Relaxed structures from a DFT study of Ag on Co's site at the basal ⟨a⟩ edge dislocation in Co (P63/mmc)

They can include metastable forms and reference structures, such as a clean host or a free molecule. Learned potentials proposed many of the starting structures, and made any amorphous part.

The host alone in the dipole's cell (Co744, net moment 1235 μB), relaxed in RPBE:
744
Lattice="39.1538 0 0 0.0682 24.4975 2.1788 0 0 8.7151" pbc="T T T"
Co 9.427 5.296 0.511
Co 12.111 5.293 0.528
Co 4.011 5.225 0.641
Co 6.728 5.303 0.561
Co 14.832 5.261 0.603
Co 19.924 0.987 0.742
Co 38.115 0.956 0.746
Co 1.569 1.085 0.725
Co 17.309 1.12 0.718
Co 4.181 1.202 0.7
Co 14.694 1.227 0.691
Co 6.795 1.272 0.68
Co 9.428 1.291 0.673
Co 12.07 1.279 0.676
Co 25.226 4.828 0.71
Co 27.77 4.785 0.712
Co 30.311 4.782 0.713
Co 32.853 4.818 0.712
Co 22.678 4.904 0.705
Co 35.397 4.888 0.71
Co 20.112 5.01 0.694
Co 37.952 4.985 0.703
Co 1.378 5.101 0.686
Co 17.511 5.135 0.667
Co 27.724 0.73 0.791
Co 30.327 0.726 0.792
Co 25.126 0.775 0.777
Co 32.923 0.762 0.779
Co 35.516 0.841 0.763
Co 22.529 0.862 0.76
Co 5.88 9.446 0.857
Co 10.704 9.447 0.927
Co 8.297 9.457 0.914
Co 13.114 9.45 0.887
Co 8.098 3.301 1.234
Co 10.758 3.294 1.22
Co 2.815 3.167 1.345
Co 16.056 3.208 1.316
Co 5.452 3.277 1.287
Co 13.414 3.287 1.257
Co 24.245 15.089 1.342
Co 29.031 2.748 1.447
Co 23.88 2.838 1.431
Co 26.456 2.773 1.443
Co 31.605 2.765 1.446
Co 34.178 2.822 1.438
Co 21.295 2.938 1.408
Co 36.756 2.914 1.421
Co 0.197 3.033 1.391
Co 18.688 3.068 1.37
Co 26.546 6.84 1.409
Co 29.05 6.818 1.407
Co 31.555 6.834 1.409
Co 24.045 6.899 1.417
Co 34.058 6.886 1.416
Co 21.556 6.989 1.431
Co 36.555 6.968 1.428
Co 39.034 7.077 1.448
Co 26.615 10.937 1.364
Co 29.065 10.918 1.356
Co 31.516 10.929 1.363
Co 24.161 10.996 1.392
Co 33.972 10.98 1.388
Co 21.711 11.099 1.433
Co 36.426 11.074 1.426
Co 21.816 15.221 1.413
Co 36.335 15.194 1.408
Co 19.091 7.109 1.462
Co 2.326 7.209 1.496
Co 16.668 7.256 1.538
Co 19.27 11.233 1.478
Co 38.872 11.199 1.466
Co 2.159 11.333 1.507
Co 16.831 11.371 1.524
Co 38.774 15.332 1.452
Co 19.377 15.364 1.458
Co 2.073 15.455 1.482
Co 4.541 15.549 1.504
Co 16.923 15.484 1.489
Co 7.018 15.61 1.521
Co 9.498 15.633 1.53
Co 11.977 15.621 1.526
Co 14.454 15.571 1.511
Co 4.726 7.351 1.606
Co 4.603 11.448 1.552
Co 7.053 11.51 1.598
Co 9.497 11.519 1.625
Co 11.937 11.513 1.614
Co 14.385 11.471 1.573
Co 7.105 7.394 1.748
Co 14.284 7.38 1.679
Co 9.499 7.356 1.81
Co 11.901 7.366 1.789
Co 29.078 17.145 2.542
Co 26.68 17.122 2.584
Co 31.477 17.117 2.581
Co 8.084 5.301 2.708
Co 10.768 5.293 2.689
Co 13.466 5.29 2.739
Co 26.629 12.99 2.748
Co 29.07 12.981 2.729
Co 31.512 12.983 2.747
Co 24.3 17.138 2.715
Co 33.857 17.119 2.709
Co 2.685 5.163 2.847
Co 16.184 5.202 2.819
Co 5.364 5.279 2.782
Co 24.104 8.945 2.848
Co 26.58 8.887 2.83
Co 29.059 8.865 2.824
Co 31.538 8.88 2.83
Co 34.017 8.931 2.846
Co 24.179 13.046 2.793
Co 33.962 13.03 2.79
Co 36.407 13.134 2.836
Co 21.736 13.16 2.841
Co 21.909 17.281 2.842
Co 36.248 17.255 2.837
Co 23.828 0.813 2.948
Co 21.228 0.921 2.93
Co 36.814 0.895 2.934
Co 0.264 1.02 2.915
Co 2.875 1.147 2.892
Co 18.617 1.054 2.909
Co 5.487 1.244 2.867
Co 16.001 1.179 2.883
Co 8.109 1.286 2.854
Co 10.75 1.288 2.852
Co 13.384 1.26 2.861
Co 26.498 4.802 2.89
Co 29.04 4.779 2.891
Co 31.582 4.795 2.891
Co 34.124 4.849 2.89
Co 23.953 4.862 2.886
Co 36.673 4.933 2.886
Co 0.084 5.042 2.875
Co 21.398 4.954 2.88
Co 18.818 5.07 2.862
Co 21.639 9.041 2.872
Co 36.488 9.018 2.867
Co 38.945 9.135 2.894
Co 19.189 9.169 2.905
Co 2.234 9.27 2.934
Co 19.298 13.3 2.887
Co 38.848 13.267 2.879
Co 2.138 13.396 2.918
Co 16.854 13.429 2.931
Co 19.474 17.421 2.902
Co 38.682 17.391 2.898
Co 2 17.506 2.923
Co 17.001 17.534 2.927
Co 4.494 17.596 2.936
Co 14.507 17.617 2.94
Co 6.996 17.655 2.944
Co 9.501 17.681 2.947
Co 12.005 17.667 2.946
Co 1.774 21.558 2.94
Co 17.234 21.588 2.938
Co 4.356 21.657 2.92
Co 6.929 21.723 2.91
Co 12.077 21.735 2.909
Co 14.652 21.68 2.918
Co 9.502 21.75 2.907
Co 26.424 0.747 2.964
Co 29.025 0.724 2.973
Co 31.626 0.739 2.966
Co 34.219 0.796 2.95
Co 16.754 9.315 2.956
Co 4.665 9.402 2.997
Co 14.325 9.43 3.032
Co 4.591 13.5 2.957
Co 14.402 13.521 2.971
Co 7.047 13.561 2.987
Co 9.499 13.58 2.998
Co 11.949 13.57 2.993
Co 22.46 21.324 3.022
Co 35.703 21.299 3.024
Co 38.328 21.434 2.974
Co 19.834 21.464 2.972
Co 9.501 9.449 3.106
Co 7.091 9.462 3.068
Co 11.908 9.45 3.091
Co 25.101 21.222 3.081
Co 27.752 21.204 3.129
Co 30.413 21.2 3.129
Co 33.064 21.208 3.083
Co 6.774 3.299 3.437
Co 9.428 3.297 3.399
Co 12.088 3.293 3.412
Co 27.871 15.05 3.433
Co 30.278 15.047 3.431
Co 1.503 3.099 3.549
Co 17.375 3.14 3.523
Co 4.133 3.23 3.496
Co 14.736 3.26 3.465
Co 27.841 10.923 3.537
Co 30.29 10.92 3.536
Co 32.691 15.042 3.48
Co 25.458 15.054 3.483
Co 25.169 2.801 3.617
Co 27.744 2.755 3.624
Co 30.319 2.752 3.626
Co 32.891 2.789 3.622
Co 22.59 2.884 3.6
Co 35.466 2.864 3.609
Co 19.995 3.001 3.57
Co 38.051 2.971 3.586
Co 27.798 6.824 3.586
Co 30.302 6.821 3.586
Co 22.799 6.94 3.602
Co 25.295 6.865 3.591
Co 32.807 6.855 3.591
Co 35.308 6.923 3.6
Co 20.319 7.046 3.622
Co 37.798 7.02 3.615
Co 1.109 7.141 3.646
Co 32.744 10.949 3.552
Co 22.935 11.042 3.591
Co 25.388 10.961 3.554
Co 35.2 11.022 3.585
Co 37.65 11.134 3.625
Co 20.489 11.164 3.634
Co 23.031 15.149 3.559
Co 35.12 15.126 3.555
Co 20.598 15.294 3.617
Co 37.553 15.264 3.611
Co 0.845 15.396 3.647
Co 3.143 19.59 3.646
Co 15.861 19.616 3.647
Co 5.689 19.667 3.642
Co 8.231 19.711 3.641
Co 10.772 19.718 3.642
Co 13.315 19.684 3.644
Co 21.213 23.41 3.63
Co 36.955 23.383 3.635
Co 0.411 23.511 3.613
Co 18.601 23.545 3.607
Co 3.012 23.632 3.595
Co 5.606 23.722 3.579
Co 13.402 23.739 3.572
Co 15.998 23.662 3.589
Co 8.2 23.768 3.564
Co 10.802 23.773 3.561
Co 17.873 7.18 3.671
Co 3.531 7.281 3.72
Co 0.939 11.266 3.665
Co 18.051 11.304 3.68
Co 3.38 11.396 3.708
Co 15.61 11.428 3.727
Co 18.153 15.428 3.654
Co 3.305 15.506 3.672
Co 15.69 15.532 3.68
Co 5.779 15.584 3.692
Co 8.259 15.626 3.706
Co 10.738 15.632 3.709
Co 13.216 15.601 3.699
Co 34.491 19.244 3.732
Co 23.664 19.265 3.73
Co 21.01 19.396 3.677
Co 37.147 19.368 3.677
Co 0.583 19.487 3.654
Co 18.421 19.517 3.656
Co 26.448 23.228 3.675
Co 29.087 23.208 3.681
Co 31.725 23.218 3.677
Co 23.829 23.294 3.657
Co 34.343 23.275 3.66
Co 15.473 7.331 3.781
Co 5.828 11.487 3.754
Co 8.277 11.519 3.794
Co 10.717 11.517 3.803
Co 13.16 11.499 3.775
Co 26.388 19.204 3.81
Co 29.078 19.204 3.846
Co 31.767 19.196 3.812
Co 5.916 7.396 3.861
Co 13.095 7.382 3.925
Co 8.299 7.373 3.97
Co 10.701 7.354 3.988
Co 27.876 17.139 4.731
Co 30.28 17.136 4.73
Co 25.489 17.111 4.819
Co 32.668 17.101 4.814
Co 6.728 5.302 4.919
Co 9.427 5.296 4.868
Co 12.111 5.293 4.886
Co 25.404 13.011 4.948
Co 27.85 12.983 4.912
Co 30.29 12.979 4.912
Co 32.736 12.999 4.946
Co 14.694 1.227 5.049
Co 6.795 1.272 5.037
Co 9.428 1.291 5.031
Co 12.07 1.279 5.034
Co 1.378 5.101 5.043
Co 17.511 5.135 5.024
Co 4.011 5.226 4.999
Co 14.831 5.261 4.96
Co 25.341 8.911 5.017
Co 27.819 8.871 5.004
Co 30.298 8.868 5.004
Co 32.778 8.901 5.016
Co 22.87 8.989 5.037
Co 35.254 8.971 5.035
Co 22.956 13.097 4.996
Co 35.186 13.075 4.993
Co 20.517 13.23 5.043
Co 37.628 13.2 5.037
Co 23.109 17.205 4.966
Co 35.048 17.181 4.961
Co 27.724 0.73 5.149
Co 30.327 0.726 5.15
Co 25.126 0.775 5.135
Co 32.923 0.762 5.137
Co 35.516 0.841 5.121
Co 22.529 0.862 5.118
Co 19.924 0.987 5.099
Co 38.115 0.956 5.104
Co 1.569 1.085 5.083
Co 17.309 1.12 5.075
Co 4.181 1.202 5.058
Co 25.226 4.828 5.067
Co 27.77 4.785 5.069
Co 30.311 4.782 5.07
Co 32.853 4.818 5.07
Co 22.678 4.904 5.063
Co 35.397 4.888 5.067
Co 20.112 5.01 5.052
Co 37.952 4.985 5.061
Co 20.412 9.101 5.065
Co 37.718 9.074 5.058
Co 1.014 9.201 5.09
Co 17.97 9.241 5.106
Co 3.45 9.34 5.14
Co 0.915 13.333 5.077
Co 18.077 13.368 5.088
Co 3.364 13.453 5.117
Co 15.628 13.481 5.131
Co 37.459 17.325 5.053
Co 20.697 17.354 5.057
Co 0.76 17.452 5.091
Co 18.241 17.481 5.095
Co 3.245 17.554 5.109
Co 5.744 17.63 5.119
Co 13.257 17.647 5.122
Co 15.755 17.58 5.113
Co 8.249 17.673 5.125
Co 10.753 17.679 5.126
Co 0.477 21.498 5.134
Co 18.531 21.529 5.132
Co 3.067 21.611 5.107
Co 15.941 21.638 5.105
Co 5.643 21.694 5.092
Co 8.215 21.742 5.086
Co 10.789 21.748 5.086
Co 13.364 21.713 5.092
Co 5.88 9.446 5.214
Co 15.539 9.382 5.171
Co 13.114 9.45 5.245
Co 5.819 13.536 5.153
Co 8.274 13.576 5.173
Co 10.724 13.578 5.176
Co 13.175 13.551 5.163
Co 34.384 21.242 5.232
Co 23.78 21.262 5.23
Co 21.144 21.395 5.174
Co 37.018 21.367 5.176
Co 10.704 9.447 5.285
Co 8.297 9.457 5.272
Co 26.424 21.206 5.288
Co 29.083 21.204 5.315
Co 31.741 21.198 5.289
Co 5.452 3.278 5.645
Co 8.099 3.301 5.591
Co 10.758 3.294 5.577
Co 13.414 3.287 5.615
Co 26.667 15.046 5.632
Co 31.482 15.039 5.63
Co 29.075 15.052 5.604
Co 0.197 3.033 5.748
Co 18.688 3.068 5.727
Co 2.815 3.167 5.703
Co 16.056 3.208 5.674
Co 26.615 10.937 5.722
Co 29.065 10.918 5.713
Co 31.516 10.929 5.72
Co 24.162 10.996 5.749
Co 33.972 10.98 5.746
Co 24.245 15.089 5.699
Co 33.904 15.072 5.695
Co 6.902 23.75 5.75
Co 9.501 23.775 5.739
Co 12.103 23.761 5.744
Co 29.031 2.748 5.805
Co 23.881 2.838 5.789
Co 26.456 2.773 5.801
Co 31.605 2.765 5.803
Co 34.178 2.822 5.795
Co 21.295 2.938 5.766
Co 36.756 2.914 5.778
Co 26.546 6.84 5.767
Co 29.05 6.818 5.764
Co 31.555 6.834 5.767
Co 24.045 6.899 5.774
Co 34.058 6.886 5.774
Co 21.556 6.989 5.789
Co 36.555 6.968 5.786
Co 19.091 7.109 5.82
Co 39.034 7.077 5.806
Co 21.711 11.099 5.791
Co 36.426 11.074 5.784
Co 19.27 11.233 5.835
Co 38.872 11.199 5.823
Co 21.816 15.221 5.77
Co 36.335 15.194 5.765
Co 38.774 15.332 5.81
Co 19.377 15.364 5.816
Co 2.073 15.454 5.839
Co 16.923 15.484 5.846
Co 38.447 19.429 5.842
Co 1.865 19.541 5.828
Co 19.71 19.459 5.843
Co 4.417 19.632 5.822
Co 17.138 19.57 5.829
Co 6.96 19.693 5.821
Co 9.501 19.72 5.82
Co 12.043 19.706 5.821
Co 14.587 19.654 5.824
Co 33.036 23.24 5.849
Co 22.522 23.347 5.822
Co 25.137 23.253 5.846
Co 35.649 23.324 5.827
Co 38.261 23.447 5.802
Co 19.906 23.478 5.796
Co 1.713 23.574 5.782
Co 17.298 23.607 5.777
Co 4.31 23.682 5.766
Co 14.7 23.706 5.759
Co 2.326 7.209 5.854
Co 16.668 7.255 5.895
Co 2.159 11.333 5.865
Co 4.603 11.448 5.91
Co 16.831 11.371 5.882
Co 14.385 11.471 5.93
Co 4.541 15.55 5.861
Co 7.018 15.61 5.878
Co 9.498 15.633 5.888
Co 11.977 15.621 5.884
Co 14.454 15.571 5.869
Co 22.325 19.33 5.877
Co 35.831 19.305 5.878
Co 27.765 23.214 5.858
Co 30.409 23.209 5.859
Co 4.726 7.352 5.964
Co 14.284 7.38 6.036
Co 7.053 11.51 5.956
Co 9.497 11.519 5.982
Co 11.937 11.513 5.972
Co 25.025 19.218 5.951
Co 27.737 19.205 6.014
Co 30.42 19.201 6.016
Co 33.129 19.204 5.953
Co 7.105 7.393 6.106
Co 11.901 7.366 6.147
Co 9.498 7.357 6.167
Co 26.68 17.123 6.941
Co 29.078 17.145 6.9
Co 31.477 17.116 6.939
Co 10.768 5.293 7.047
Co 5.364 5.28 7.14
Co 8.084 5.301 7.065
Co 13.467 5.29 7.097
Co 26.629 12.99 7.105
Co 29.07 12.981 7.086
Co 31.512 12.983 7.104
Co 33.962 13.03 7.148
Co 24.3 17.137 7.072
Co 33.857 17.119 7.067
Co 2.875 1.147 7.249
Co 5.487 1.244 7.225
Co 16.001 1.179 7.24
Co 8.108 1.286 7.211
Co 10.75 1.288 7.21
Co 13.385 1.26 7.218
Co 26.498 4.802 7.247
Co 29.04 4.779 7.249
Co 31.582 4.795 7.249
Co 34.124 4.849 7.248
Co 23.953 4.862 7.244
Co 36.673 4.933 7.244
Co 0.084 5.042 7.233
Co 21.398 4.954 7.237
Co 18.818 5.07 7.22
Co 2.685 5.163 7.205
Co 16.184 5.202 7.176
Co 24.104 8.945 7.205
Co 26.58 8.886 7.188
Co 29.059 8.865 7.181
Co 31.538 8.88 7.188
Co 34.017 8.931 7.204
Co 21.639 9.041 7.229
Co 36.488 9.018 7.225
Co 24.179 13.046 7.151
Co 36.407 13.134 7.194
Co 21.736 13.16 7.199
Co 19.298 13.3 7.245
Co 38.848 13.267 7.236
Co 21.909 17.281 7.199
Co 36.248 17.254 7.195
Co 26.424 0.747 7.322
Co 29.026 0.724 7.33
Co 31.626 0.739 7.323
Co 23.828 0.813 7.305
Co 34.219 0.796 7.308
Co 21.228 0.921 7.288
Co 36.814 0.895 7.292
Co 0.264 1.02 7.273
Co 18.617 1.054 7.266
Co 38.945 9.135 7.252
Co 19.189 9.169 7.262
Co 2.234 9.27 7.291
Co 16.754 9.314 7.314
Co 2.138 13.396 7.276
Co 16.854 13.429 7.289
Co 4.591 13.5 7.315
Co 14.402 13.521 7.328
Co 7.047 13.561 7.344
Co 19.474 17.421 7.259
Co 38.682 17.391 7.255
Co 2 17.506 7.28
Co 17.001 17.534 7.284
Co 4.494 17.596 7.293
Co 14.507 17.617 7.297
Co 6.996 17.655 7.301
Co 9.501 17.681 7.305
Co 12.005 17.667 7.303
Co 38.328 21.434 7.332
Co 19.834 21.464 7.33
Co 1.774 21.558 7.298
Co 17.234 21.588 7.296
Co 4.356 21.657 7.277
Co 6.929 21.723 7.267
Co 12.077 21.736 7.267
Co 14.652 21.68 7.276
Co 9.502 21.75 7.264
Co 4.665 9.403 7.354
Co 14.325 9.43 7.389
Co 7.091 9.461 7.426
Co 11.908 9.45 7.449
Co 9.499 13.58 7.355
Co 11.949 13.569 7.351
Co 25.101 21.222 7.439
Co 33.064 21.208 7.441
Co 22.46 21.324 7.38
Co 35.703 21.299 7.381
Co 9.501 9.449 7.464
Co 27.752 21.204 7.486
Co 30.413 21.2 7.487
Co 6.773 3.299 7.794
Co 9.428 3.296 7.756
Co 12.088 3.293 7.769
Co 14.736 3.26 7.823
Co 30.278 15.047 7.789
Co 32.691 15.042 7.838
Co 25.458 15.054 7.841
Co 27.871 15.05 7.79
Co 19.995 3.001 7.927
Co 38.051 2.971 7.944
Co 1.503 3.099 7.906
Co 17.375 3.14 7.881
Co 4.133 3.23 7.853
Co 27.798 6.824 7.944
Co 30.302 6.821 7.944
Co 25.295 6.865 7.948
Co 32.807 6.855 7.949
Co 27.841 10.923 7.894
Co 30.29 10.92 7.894
Co 32.744 10.949 7.909
Co 22.935 11.042 7.948
Co 25.388 10.961 7.912
Co 35.2 11.022 7.943
Co 23.031 15.149 7.917
Co 35.119 15.126 7.912
Co 5.606 23.722 7.937
Co 13.402 23.739 7.93
Co 15.998 23.662 7.947
Co 8.2 23.768 7.922
Co 10.802 23.773 7.918
Co 25.169 2.801 7.975
Co 27.744 2.755 7.982
Co 30.319 2.752 7.983
Co 32.891 2.789 7.979
Co 22.59 2.884 7.958
Co 35.465 2.864 7.967
Co 22.799 6.94 7.959
Co 35.308 6.923 7.958
Co 20.319 7.045 7.98
Co 37.798 7.02 7.973
Co 1.109 7.141 8.003
Co 17.873 7.18 8.028
Co 37.65 11.134 7.982
Co 20.489 11.164 7.992
Co 0.939 11.266 8.022
Co 18.05 11.304 8.037
Co 20.598 15.294 7.974
Co 37.553 15.264 7.969
Co 0.845 15.396 8.005
Co 18.153 15.428 8.011
Co 3.305 15.506 8.029
Co 15.69 15.532 8.037
Co 5.779 15.584 8.049
Co 21.01 19.396 8.035
Co 37.147 19.368 8.035
Co 0.583 19.487 8.012
Co 18.421 19.517 8.013
Co 3.143 19.59 8.003
Co 15.861 19.616 8.005
Co 5.689 19.667 8
Co 8.231 19.711 7.999
Co 10.772 19.718 7.999
Co 13.314 19.684 8.001
Co 26.448 23.228 8.033
Co 29.087 23.208 8.039
Co 31.726 23.219 8.035
Co 23.829 23.294 8.014
Co 34.343 23.275 8.018
Co 21.213 23.41 7.987
Co 36.955 23.383 7.993
Co 0.411 23.511 7.971
Co 18.601 23.545 7.965
Co 3.012 23.632 7.953
Co 3.531 7.281 8.078
Co 15.473 7.33 8.139
Co 3.38 11.396 8.066
Co 15.61 11.428 8.085
Co 5.828 11.487 8.112
Co 13.16 11.5 8.132
Co 8.258 15.626 8.063
Co 10.738 15.632 8.066
Co 13.216 15.601 8.056
Co 34.49 19.244 8.089
Co 23.664 19.265 8.087
Co 5.916 7.397 8.218
Co 8.276 11.519 8.152
Co 10.717 11.517 8.16
Co 26.388 19.204 8.167
Co 29.079 19.205 8.203
Co 31.768 19.196 8.169
Co 8.298 7.372 8.327
Co 10.701 7.354 8.346
Co 13.095 7.382 8.282
Co 27.876 17.139 9.089
Co 30.28 17.136 9.088
Co 25.489 17.112 9.176
Co 32.668 17.1 9.172
Co 25.404 13.011 9.305
Co 27.85 12.983 9.27
Co 30.29 12.979 9.269
Co 32.736 12.999 9.303
Co 23.109 17.205 9.323
Co 35.048 17.182 9.318
Co 25.341 8.911 9.374
Co 27.819 8.871 9.362
Co 30.298 8.868 9.361
Co 32.778 8.901 9.373
Co 22.87 8.989 9.395
Co 35.254 8.971 9.392
Co 20.412 9.101 9.423
Co 37.718 9.074 9.416
Co 1.014 9.201 9.448
Co 22.956 13.097 9.354
Co 35.186 13.075 9.35
Co 20.517 13.23 9.401
Co 37.627 13.2 9.395
Co 0.915 13.333 9.435
Co 18.077 13.368 9.446
Co 37.459 17.325 9.411
Co 20.697 17.354 9.415
Co 0.76 17.452 9.449
Co 5.643 21.694 9.45
Co 8.215 21.741 9.444
Co 10.789 21.748 9.444
Co 13.364 21.713 9.449
Co 17.97 9.241 9.464
Co 3.45 9.34 9.498
Co 15.539 9.382 9.529
Co 3.364 13.453 9.475
Co 5.819 13.536 9.511
Co 15.628 13.481 9.489
Co 8.274 13.576 9.531
Co 10.724 13.579 9.534
Co 13.175 13.551 9.521
Co 18.241 17.482 9.453
Co 3.245 17.554 9.466
Co 5.744 17.63 9.477
Co 13.257 17.647 9.48
Co 15.755 17.58 9.471
Co 8.249 17.673 9.482
Co 10.753 17.679 9.483
Co 21.144 21.395 9.532
Co 37.018 21.366 9.533
Co 0.477 21.498 9.491
Co 18.531 21.529 9.489
Co 3.067 21.611 9.465
Co 15.941 21.638 9.463
Co 26.425 21.206 9.645
Co 31.741 21.198 9.647
Co 34.384 21.242 9.589
Co 23.78 21.262 9.588
Co 29.083 21.204 9.672
Co 26.667 15.046 9.989
Co 31.482 15.039 9.988
Co 29.075 15.052 9.961
Co 33.904 15.071 10.053
Co 1.713 23.574 10.14
Co 17.298 23.607 10.134
Co 4.31 23.682 10.123
Co 6.902 23.75 10.108
Co 14.7 23.706 10.117
Co 9.501 23.775 10.097
Co 12.103 23.761 10.101
Co 22.325 19.33 10.234
Co 35.831 19.305 10.235
Co 38.447 19.429 10.199
Co 1.865 19.541 10.185
Co 19.71 19.459 10.2
Co 4.417 19.632 10.18
Co 17.138 19.57 10.187
Co 6.96 19.693 10.178
Co 9.501 19.72 10.178
Co 12.043 19.706 10.179
Co 14.587 19.654 10.181
Co 27.765 23.214 10.216
Co 30.409 23.209 10.217
Co 33.036 23.24 10.207
Co 22.522 23.347 10.179
Co 25.137 23.254 10.204
Co 35.649 23.324 10.184
Co 38.261 23.446 10.16
Co 19.906 23.478 10.154
Co 25.026 19.218 10.308
Co 33.129 19.203 10.31
Co 27.737 19.205 10.372
Co 30.42 19.201 10.373
